Relaxed structures from a DFT study of these cases:
- MoO2Cl2 adsorbed on a full inhibitor layer of acetic acid (bound by AcOH → C2H3O2* + ½ H2; 6.8 per nm²) on bare Co(0001)
- the reaction MoO2Cl2 → MoO2Cl* + Cl* at a full inhibitor layer of acetic acid (bound by AcOH → C2H3O2* + ½ H2; 6.8 per nm²) on bare Co(0001)
- the reaction [C2H3O2]* + MoO2Cl2 → Cl* + [C2H3O2]MoO2Cl* at a full inhibitor layer of acetic acid (bound by AcOH → C2H3O2* + ½ H2; 6.8 per nm²) on bare Co(0001)
- MoO2Cl2 adsorbed on a full inhibitor layer of acetic acid (bound by AcOH → C2H3O2* + ½ H2; 6.8 per nm²), less one molecule per cell, on bare Co(0001)
- the reaction MoO2Cl2 → MoO2Cl* + Cl* at a full inhibitor layer of acetic acid (bound by AcOH → C2H3O2* + ½ H2; 6.8 per nm²), less one molecule per cell, on bare Co(0001)
- the reaction [C2H3O2]* + MoO2Cl2 → Cl* + [C2H3O2]MoO2Cl* at a full inhibitor layer of acetic acid (bound by AcOH → C2H3O2* + ½ H2; 6.8 per nm²), less one molecule per cell, on bare Co(0001)

They can include metastable forms and reference structures, such as a clean host or a free molecule. Learned potentials proposed many of the starting structures, and made any amorphous part.

A slab (C18Co112H27O18, net moment 202.7 μB), relaxed in r2SCAN+rVV10 with the first 56 atoms held:
175
Lattice="13.0347 0 0 -6.5174 11.2884 0 0 0 25" pbc="T T F"
Co 3.724 0.537 6
Co 10.242 0.537 6
Co -0.466 1.344 6
Co 6.052 1.344 6
Co 1.862 2.15 6
Co 8.38 2.15 6
Co 4.19 2.957 6
Co 10.707 2.957 6
Co 0 3.763 6
Co 6.517 3.763 6
Co 2.328 4.569 6
Co 8.845 4.569 6
Co -1.862 5.375 6
Co 4.655 5.375 6
Co 0.465 6.182 6
Co 6.983 6.182 6
Co -3.724 6.988 6
Co 2.793 6.988 6
Co -1.397 7.794 6
Co 5.121 7.794 6
Co 0.931 8.601 6
Co 7.448 8.601 6
Co -3.259 9.407 6
Co 3.259 9.407 6
Co -0.931 10.213 6
Co 5.586 10.213 6
Co -5.121 11.02 6
Co 1.397 11.02 6
Co 5.121 0.269 8.001
Co 11.638 0.269 8.001
Co 0.931 1.075 8.001
Co 7.448 1.075 8.001
Co 3.259 1.881 8.001
Co 9.776 1.881 8.001
Co -0.931 2.688 8.001
Co 5.586 2.688 8.001
Co 1.397 3.494 8.001
Co 7.914 3.494 8.001
Co 3.724 4.3 8.001
Co 10.242 4.3 8.001
Co -0.465 5.107 8.001
Co 6.052 5.107 8.001
Co 1.862 5.913 8.001
Co 8.38 5.913 8.001
Co -2.328 6.719 8.001
Co 4.19 6.719 8.001
Co 0 7.526 8.001
Co 6.517 7.526 8.001
Co -4.19 8.332 8.001
Co 2.328 8.332 8.001
Co -1.862 9.138 8.001
Co 4.655 9.138 8.001
Co 0.466 9.945 8.001
Co 6.983 9.945 8.001
Co -3.724 10.751 8.001
Co 2.793 10.751 8.001
Co 8.391 2.155 10.05
Co 0.008 3.761 9.998
Co 2.359 4.569 10.026
Co -1.868 5.385 10.037
Co 0.476 6.205 10.039
Co 2.805 7.001 10.014
Co 5.152 7.805 10.037
Co 3.256 9.426 10.042
Co 5.605 10.24 10.018
Co 10.246 0.54 10.095
Co 3.733 0.551 10.097
Co -0.433 1.337 10.076
Co 6.056 1.381 10.072
Co 1.89 2.141 10.072
Co 4.2 2.96 10.099
Co 10.695 2.97 10.065
Co 6.527 3.784 10.075
Co 8.853 4.595 10.069
Co 4.68 5.36 10.074
Co 6.995 6.198 10.094
Co -3.716 7.006 10.094
Co -1.382 7.823 10.097
Co 0.937 8.599 10.059
Co 7.473 8.599 10.096
Co -3.249 9.411 10.086
Co -0.929 10.222 10.052
Co -5.097 11.035 10.071
Co 1.412 11.033 10.055
Co -0.936 2.697 11.93
Co 1.402 3.503 11.912
Co -0.415 5.06 11.897
Co 1.873 5.908 11.914
Co 4.161 6.758 11.899
Co 4.64 9.153 11.91
Co 5.181 0.26 11.986
Co 7.43 1.014 11.984
Co 0.954 1.113 12.046
Co 5.614 2.74 12.04
Co 7.941 3.508 11.966
Co 3.684 4.341 12.041
Co 10.295 4.346 12.005
Co 8.389 5.923 12.043
Co -2.28 6.711 11.988
Co 2.349 8.325 11.99
Co -1.839 9.192 12.037
Co 0.513 9.894 11.957
Co 7.015 9.959 11.958
Co -3.716 10.765 12.042
Co 2.798 10.752 12.024
Co 11.608 0.331 12.058
Co 3.293 1.893 12.09
Co 9.764 1.937 12.082
Co 6.037 5.137 12.066
Co 0.006 7.43 12.102
Co 6.463 7.551 12.055
Co -4.178 8.324 12.084
O 5.714 10.032 13.55
O 6.404 0.441 13.725
O 11.485 1.586 13.702
O 8.71 2.681 13.749
O -1.17 6.951 13.753
O 1.352 8.897 13.751
O 5.855 2.575 14.045
O 10.347 4.177 14.038
O 3.62 4.65 13.985
O 5.779 5.232 14.012
O 8.385 5.969 14.007
O -3.755 10.841 13.99
O 0.622 1.3 14.075
O 3.33 1.712 14.065
O 6.06 7.911 14.125
O -4.211 8.155 14.058
O -1.578 9.124 14.062
O 2.728 10.634 14.073
C 5.834 9.088 14.434
C 6.173 1.463 14.484
C -0.515 1.598 14.474
C 9.435 3.461 14.484
C -1.367 7.986 14.507
C 1.994 9.724 14.505
C 3.018 0.619 14.607
C 4.697 4.943 14.58
C 8.529 7.062 14.613
C -0.738 2.048 15.884
H -0.968 3.116 15.851
C 9.096 3.472 15.941
C 5.698 9.526 15.857
H 4.859 10.216 15.941
C 6.323 1.227 15.954
H 8.08 3.864 16.033
C -1.304 7.72 15.978
C 1.835 9.523 15.982
C 2.926 0.556 16.109
C 4.655 4.983 16.083
C 8.298 7.058 16.101
H 6.609 10.07 16.121
H 5.731 0.358 16.24
H 7.369 0.991 16.156
H -1.938 6.864 16.21
H -0.281 7.436 16.236
H 2.146 8.509 16.241
H 0.78 9.618 16.24
H 11.433 1.538 16.311
H 9.102 2.455 16.333
H 7.245 6.822 16.262
H 1.874 0.446 16.375
H 4.238 5.944 16.397
H 0.148 1.889 16.492
H 6.021 2.102 16.524
H 9.789 4.096 16.499
H 4.001 4.195 16.453
H 5.657 4.885 16.497
H -4.5 8.027 16.535
H 5.58 8.676 16.524
H 2.42 10.249 16.542
H -3.069 10.958 16.471
H 3.321 1.458 16.572
H 8.887 6.276 16.58
H -1.611 8.591 16.552

A slab (C18Co112H27O18, net moment 202.4 μB), relaxed in r2SCAN+rVV10 with the first 56 atoms held:
175
Lattice="13.0347 0 0 -6.5174 11.2884 0 0 0 25" pbc="T T F"
Co 3.724 0.537 6
Co 10.242 0.537 6
Co -0.466 1.344 6
Co 6.052 1.344 6
Co 1.862 2.15 6
Co 8.38 2.15 6
Co 4.19 2.957 6
Co 10.707 2.957 6
Co 0 3.763 6
Co 6.517 3.763 6
Co 2.328 4.569 6
Co 8.845 4.569 6
Co -1.862 5.375 6
Co 4.655 5.375 6
Co 0.465 6.182 6
Co 6.983 6.182 6
Co -3.724 6.988 6
Co 2.793 6.988 6
Co -1.397 7.794 6
Co 5.121 7.794 6
Co 0.931 8.601 6
Co 7.448 8.601 6
Co -3.259 9.407 6
Co 3.259 9.407 6
Co -0.931 10.213 6
Co 5.586 10.213 6
Co -5.121 11.02 6
Co 1.397 11.02 6
Co 5.121 0.269 8.001
Co 11.638 0.269 8.001
Co 0.931 1.075 8.001
Co 7.448 1.075 8.001
Co 3.259 1.881 8.001
Co 9.776 1.881 8.001
Co -0.931 2.688 8.001
Co 5.586 2.688 8.001
Co 1.397 3.494 8.001
Co 7.914 3.494 8.001
Co 3.724 4.3 8.001
Co 10.242 4.3 8.001
Co -0.465 5.107 8.001
Co 6.052 5.107 8.001
Co 1.862 5.913 8.001
Co 8.38 5.913 8.001
Co -2.328 6.719 8.001
Co 4.19 6.719 8.001
Co 0 7.526 8.001
Co 6.517 7.526 8.001
Co -4.19 8.332 8.001
Co 2.328 8.332 8.001
Co -1.862 9.138 8.001
Co 4.655 9.138 8.001
Co 0.466 9.945 8.001
Co 6.983 9.945 8.001
Co -3.724 10.751 8.001
Co 2.793 10.751 8.001
Co 0.001 3.756 10.042
Co 2.326 4.585 10.022
Co 4.676 5.383 10.016
Co 0.478 6.186 10.037
Co 2.785 7.005 10.05
Co 5.139 7.812 10.009
Co 3.276 9.397 10.047
Co 1.409 11.039 10.024
Co 3.736 0.549 10.109
Co 10.271 0.565 10.053
Co 6.071 1.333 10.062
Co -0.444 1.35 10.121
Co 1.884 2.143 10.099
Co 8.41 2.16 10.082
Co 4.193 2.95 10.051
Co 10.727 2.966 10.1
Co 6.528 3.796 10.056
Co 8.867 4.586 10.063
Co -1.871 5.384 10.054
Co 7.005 6.171 10.058
Co -3.716 6.999 10.111
Co -1.399 7.789 10.059
Co 0.969 8.614 10.069
Co 7.486 8.62 10.055
Co -3.254 9.417 10.083
Co -0.925 10.228 10.068
Co 5.605 10.248 10.071
Co -5.097 11.04 10.077
Co 5.617 2.674 11.928
Co 3.721 4.343 11.906
Co -0.474 5.129 11.91
Co 4.181 6.748 11.888
Co 6.514 7.496 11.897
Co 2.843 10.741 11.902
Co 5.132 0.292 12.038
Co 7.471 1.095 12.029
Co 9.806 1.903 12.049
Co 1.402 3.516 11.957
Co 7.879 3.495 11.975
Co 10.214 4.303 12.044
Co 8.339 5.912 12.048
Co 1.842 5.971 12.015
Co -2.308 6.693 12.039
Co 0.04 7.546 11.951
Co -1.806 9.122 11.988
Co 4.712 9.099 11.964
Co 0.483 9.922 11.972
Co 6.994 9.92 11.992
Co 11.598 0.271 12.062
Co 0.96 1.046 12.066
Co 3.299 1.957 12.089
Co -0.856 2.723 12.067
Co 5.961 5.132 12.056
Co -4.184 8.333 12.069
Co 2.394 8.345 12.122
Co -3.685 10.741 12.071
O 1.525 10.817 13.513
O 2.369 4.42 13.564
O 6.881 2.891 13.682
O -0.811 8.642 13.74
O 5.918 9.233 13.678
O 5.177 0.269 14.022
O 0.881 1.086 14.039
O 9.647 1.985 14.028
O -0.53 2.818 14.041
O 10.086 4.175 13.976
O 8.146 6.06 14
O -1.93 6.733 14.04
O -4.336 8.226 14.036
O -3.431 10.764 14.009
O 5.719 4.754 14.078
O 4.918 11.177 14.103
O 3.33 2.508 14.185
O 2.3 8.834 14.178
C 1.904 9.982 14.439
C 2.868 3.624 14.466
C 6.256 3.699 14.471
C -1.199 7.647 14.464
C 5.451 10.121 14.49
C 0.178 1.947 14.623
C 9.855 3.099 14.583
C 8.41 7.137 14.599
C -2.391 11.152 14.596
H 0.409 7.485 15.814
C 1.86 10.526 15.825
H 9.087 0.068 15.859
H 5.334 2.525 15.933
C 6.149 3.253 15.895
C 2.862 4.172 15.857
H 3.61 4.968 15.896
C -0.676 7.61 15.868
C 5.604 9.81 15.945
H 0.868 10.942 16.005
C 0.161 1.933 16.129
C 9.82 3.192 16.085
H 1.893 4.624 16.066
C 8.398 7.093 16.103
H 5.338 8.769 16.126
C -2.433 11.149 16.101
H 7.06 2.739 16.195
H 6.661 9.933 16.194
H 3.486 0.719 16.417
H -0.765 1.449 16.447
H 10.782 3.573 16.428
H 9.06 3.919 16.377
H 9.244 6.481 16.426
H -1.117 6.786 16.424
H -0.87 8.561 16.365
H 1.007 1.371 16.518
H 9.615 2.229 16.549
H 0.155 2.948 16.524
H 7.484 6.609 16.451
H -4.549 8.091 16.526
H -2.933 10.247 16.455
H -1.436 11.233 16.53
H 3.099 3.406 16.591
H 5.927 4.086 16.558
H 2.113 9.765 16.561
H 5.003 10.476 16.559

A slab (C18Cl2Co112H27MoO20, net moment 203.8 μB), relaxed in r2SCAN+rVV10 with the first 56 atoms held:
180
Lattice="13.0347 0 0 -6.5174 11.2884 0 0 0 27.5" pbc="T T F"
Co 3.724 0.537 6
Co 10.242 0.537 6
Co -0.466 1.344 6
Co 6.052 1.344 6
Co 1.862 2.15 6
Co 8.38 2.15 6
Co 4.19 2.957 6
Co 10.707 2.957 6
Co 0 3.763 6
Co 6.517 3.763 6
Co 2.328 4.569 6
Co 8.845 4.569 6
Co -1.862 5.375 6
Co 4.655 5.375 6
Co 0.465 6.182 6
Co 6.983 6.182 6
Co -3.724 6.988 6
Co 2.793 6.988 6
Co -1.397 7.794 6
Co 5.121 7.794 6
Co 0.931 8.601 6
Co 7.448 8.601 6
Co -3.259 9.407 6
Co 3.259 9.407 6
Co -0.931 10.213 6
Co 5.586 10.213 6
Co -5.121 11.02 6
Co 1.397 11.02 6
Co 5.121 0.269 8.001
Co 11.638 0.269 8.001
Co 0.931 1.075 8.001
Co 7.448 1.075 8.001
Co 3.259 1.881 8.001
Co 9.776 1.881 8.001
Co -0.931 2.688 8.001
Co 5.586 2.688 8.001
Co 1.397 3.494 8.001
Co 7.914 3.494 8.001
Co 3.724 4.3 8.001
Co 10.242 4.3 8.001
Co -0.465 5.107 8.001
Co 6.052 5.107 8.001
Co 1.862 5.913 8.001
Co 8.38 5.913 8.001
Co -2.328 6.719 8.001
Co 4.19 6.719 8.001
Co 0 7.526 8.001
Co 6.517 7.526 8.001
Co -4.19 8.332 8.001
Co 2.328 8.332 8.001
Co -1.862 9.138 8.001
Co 4.655 9.138 8.001
Co 0.466 9.945 8.001
Co 6.983 9.945 8.001
Co -3.724 10.751 8.001
Co 2.793 10.751 8.001
Co 6.077 1.327 10.035
Co 1.889 2.152 10.038
Co 4.187 2.947 10.044
Co 6.533 3.785 10.009
Co 2.35 4.579 10.025
Co 8.868 4.593 10.04
Co 2.78 6.989 10.021
Co 7.452 8.61 10.049
Co 3.273 9.436 10.041
Co 5.577 10.229 10.037
Co 3.73 0.532 10.096
Co 10.236 0.561 10.061
Co -0.451 1.384 10.055
Co 8.4 2.14 10.079
Co 10.712 2.966 10.1
Co -0.009 3.793 10.069
Co -1.849 5.396 10.092
Co 4.663 5.37 10.059
Co 0.47 6.181 10.05
Co 6.996 6.195 10.103
Co -3.71 6.995 10.088
Co -1.411 7.806 10.066
Co 5.124 7.818 10.065
Co 0.944 8.618 10.055
Co -3.239 9.417 10.076
Co -0.906 10.201 10.094
Co -5.094 11.034 10.052
Co 1.404 11.019 10.104
Co 11.668 0.323 11.938
Co 5.636 2.708 11.871
Co 1.409 3.494 11.906
Co 7.933 3.48 11.944
Co 0.036 7.526 11.941
Co 2.413 8.326 11.936
Co 6.974 10.037 11.942
Co 5.144 0.277 11.985
Co 0.944 1.106 11.995
Co 7.431 1.061 12.029
Co -0.907 2.742 12.038
Co 3.739 4.244 11.978
Co 10.234 4.331 12.022
Co 1.905 5.85 11.982
Co 8.386 5.891 12.015
Co 4.19 6.748 11.996
Co -4.26 8.335 12
Co 4.682 9.182 12.011
Co -3.749 10.712 12.023
Co 2.82 10.772 12.02
Co 3.36 1.87 12.104
Co 9.797 1.895 12.094
Co 6.036 5.113 12.071
Co -0.467 5.176 12.082
Co -2.341 6.802 12.072
Co 6.51 7.571 12.091
Co -1.826 9.157 12.061
Co 0.504 9.91 12.101
O 5.477 6.444 13.25
O 1.572 2.327 13.617
O 6.676 3.418 13.569
O 6.283 11.059 13.644
O 4.312 1.068 13.764
O 2.785 8.064 13.833
O 7.777 8.162 13.813
O 3.866 4.18 14.027
O 10.113 4.281 13.95
O 2.276 5.694 13.963
O 8.032 5.946 13.995
O -2.647 7.108 13.985
O 5.029 9.265 14.021
O 2.734 10.795 13.989
O 7.124 1.301 14.067
O 9.77 2.083 14.066
O -0.59 2.583 14.068
O -1.799 9.158 14.056
O -3.86 10.89 14.05
Mo 1.149 7.564 14.16
O 0.775 9.746 14.167
C 6.796 2.442 14.418
C 0.58 2.456 14.449
Cl -0.348 5.544 14.388
C 5.658 10.244 14.439
C 3.564 0.319 14.507
C 7.728 7.052 14.476
C 9.974 3.211 14.593
C 3.204 5.069 14.594
C -2.318 8.147 14.608
C 1.789 10.396 14.678
C 6.481 2.79 15.832
H 6.133 6.843 15.793
C 0.931 2.432 15.899
H 5.404 2.962 15.875
C 7.19 7.108 15.872
C 5.715 10.565 15.895
H 11.781 0.262 16.039
C 3.861 0.356 15.972
C 3.458 5.461 16.01
H 3.796 6.501 16.005
H 1.75 3.128 16.083
C 10.065 3.326 16.088
H 6.967 3.732 16.088
C -2.588 8.193 16.083
C 1.818 10.671 16.146
H -1.648 11.246 16.11
H 1.287 1.433 16.154
H -3.544 8.701 16.226
H 6.758 10.625 16.211
H 8.767 0.372 16.288
H 3.856 1.387 16.325
H -2.014 3.792 16.332
H 7.269 8.105 16.298
H 9.285 4 16.446
H 6.766 1.994 16.516
H 0.071 2.689 16.512
H 4.218 4.827 16.459
H 7.692 6.376 16.502
H -2.651 7.183 16.484
Cl 0.749 7.629 16.519
H 5.181 9.819 16.476
H -3.366 11.045 16.535
H 9.976 2.357 16.575
H 2.531 5.446 16.586
H -1.81 8.753 16.595
H 2.452 9.93 16.637
H 0.824 10.598 16.58

A slab (C18Cl2Co112H27MoO20, net moment 202.1 μB), relaxed in r2SCAN+rVV10 with the first 56 atoms held:
180
Lattice="13.0347 0 0 -6.5174 11.2884 0 0 0 27.5" pbc="T T F"
Co 3.724 0.537 6
Co 10.242 0.537 6
Co -0.466 1.344 6
Co 6.052 1.344 6
Co 1.862 2.15 6
Co 8.38 2.15 6
Co 4.19 2.957 6
Co 10.707 2.957 6
Co 0 3.763 6
Co 6.517 3.763 6
Co 2.328 4.569 6
Co 8.845 4.569 6
Co -1.862 5.375 6
Co 4.655 5.375 6
Co 0.465 6.182 6
Co 6.983 6.182 6
Co -3.724 6.988 6
Co 2.793 6.988 6
Co -1.397 7.794 6
Co 5.121 7.794 6
Co 0.931 8.601 6
Co 7.448 8.601 6
Co -3.259 9.407 6
Co 3.259 9.407 6
Co -0.931 10.213 6
Co 5.586 10.213 6
Co -5.121 11.02 6
Co 1.397 11.02 6
Co 5.121 0.269 8.001
Co 11.638 0.269 8.001
Co 0.931 1.075 8.001
Co 7.448 1.075 8.001
Co 3.259 1.881 8.001
Co 9.776 1.881 8.001
Co -0.931 2.688 8.001
Co 5.586 2.688 8.001
Co 1.397 3.494 8.001
Co 7.914 3.494 8.001
Co 3.724 4.3 8.001
Co 10.242 4.3 8.001
Co -0.465 5.107 8.001
Co 6.052 5.107 8.001
Co 1.862 5.913 8.001
Co 8.38 5.913 8.001
Co -2.328 6.719 8.001
Co 4.19 6.719 8.001
Co 0 7.526 8.001
Co 6.517 7.526 8.001
Co -4.19 8.332 8.001
Co 2.328 8.332 8.001
Co -1.862 9.138 8.001
Co 4.655 9.138 8.001
Co 0.466 9.945 8.001
Co 6.983 9.945 8.001
Co -3.724 10.751 8.001
Co 2.793 10.751 8.001
Co -0.478 1.348 10.026
Co 1.896 2.178 10.05
Co 8.393 2.157 10.036
Co 0.018 3.779 10.048
Co -1.847 5.375 10.031
Co 0.493 6.195 10.039
Co -3.72 6.997 10.048
Co -1.373 7.821 10.039
Co 7.454 8.609 10.026
Co -5.094 11.022 10.023
Co 10.246 0.543 10.082
Co 3.74 0.55 10.108
Co 6.034 1.353 10.077
Co 4.206 2.969 10.095
Co 10.71 2.972 10.066
Co 6.526 3.763 10.059
Co 2.353 4.582 10.064
Co 8.868 4.591 10.081
Co 4.65 5.381 10.111
Co 7.006 6.181 10.064
Co 2.819 6.998 10.071
Co 5.114 7.804 10.09
Co 0.947 8.625 10.059
Co -3.234 9.431 10.062
Co 3.281 9.428 10.07
Co -0.921 10.229 10.1
Co 5.576 10.225 10.066
Co 1.405 11.009 10.069
Co 0.927 1.067 11.865
Co 7.448 1.067 11.9
Co -2.306 6.719 11.903
Co -0.007 7.53 11.946
Co 6.984 9.971 11.908
Co 11.659 0.295 12.044
Co 9.795 1.931 12.017
Co -0.905 2.675 11.952
Co 5.631 2.703 12.049
Co 1.367 3.499 12
Co 7.95 3.5 11.975
Co 10.32 4.331 12.034
Co 6.093 5.114 11.979
Co -0.431 5.151 11.951
Co 1.856 5.914 11.992
Co 8.412 5.908 12.044
Co 6.541 7.536 11.968
Co -4.178 8.319 11.963
Co 2.341 8.346 11.96
Co -1.89 9.103 12.031
Co 4.668 9.163 12.044
Co -3.748 10.759 12.028
Co 2.791 10.787 12.039
Co 5.138 0.26 12.089
Co 3.23 1.881 12.053
Co 3.682 4.26 12.065
Co 4.257 6.734 12.144
Co 0.483 9.92 12.066
O 7.61 8.238 13.62
O 8.781 2.571 13.718
O 0.304 2.859 13.664
O 5.412 5.912 13.725
Cl 2.435 7.114 13.931
O 11.952 0.106 14.008
O 2.854 1.779 13.995
O 5.883 2.585 14.004
O -2.11 8.941 13.964
O 4.855 9.231 14.008
O 0.668 9.854 14.045
O -4.211 10.899 13.954
O 2.591 10.984 13.985
O 5.26 0.438 14.062
O 10.247 4.217 14.051
O 3.824 4.388 14.074
O 8.329 6.177 14.084
C 2.449 0.72 14.546
C 9.354 3.454 14.468
O 0.046 4.862 14.534
C 4.697 5.151 14.507
C 7.934 7.296 14.453
C 5.53 1.535 14.617
C -0.1 3.603 14.615
C 5.139 10.31 14.594
C 1.617 10.464 14.605
O -0.766 7.341 14.697
C -1.535 8.367 14.9
H 11.748 2.062 15.412
C -0.742 2.932 15.78
H 7.801 3.739 15.845
C 8.874 3.539 15.88
C 7.803 7.642 15.898
C 2.069 0.775 15.998
C 4.981 5.294 15.963
H 1.005 0.547 16.071
C 5.401 1.635 16.111
H 6.059 5.284 16.122
Mo 0.215 6.26 16.144
H 6.739 7.74 16.127
H -4.769 8.615 16.071
C 5.162 10.291 16.097
C 1.613 10.591 16.098
H -2.395 9.761 16.225
H 4.582 2.322 16.326
H -1.377 3.621 16.327
H 4.601 6.268 16.286
C -1.791 8.861 16.287
H 8.796 0.104 16.413
H 2.263 1.759 16.418
H 9.012 2.576 16.376
H 9.391 4.328 16.42
H 6.182 10.085 16.43
H 6.31 2.053 16.545
H 0.045 2.587 16.451
H 4.488 4.522 16.542
H 8.25 6.878 16.53
H 4.512 9.505 16.475
H 1.944 9.645 16.531
H 0.602 10.77 16.456
H 4.865 11.258 16.501
H 2.607 0.011 16.561
H 5.185 0.667 16.556
O 1.02 7.614 16.779
H -0.843 9.06 16.788
H -2.297 8.092 16.873
Cl 1.769 4.71 16.978
O -1.122 5.948 17.129
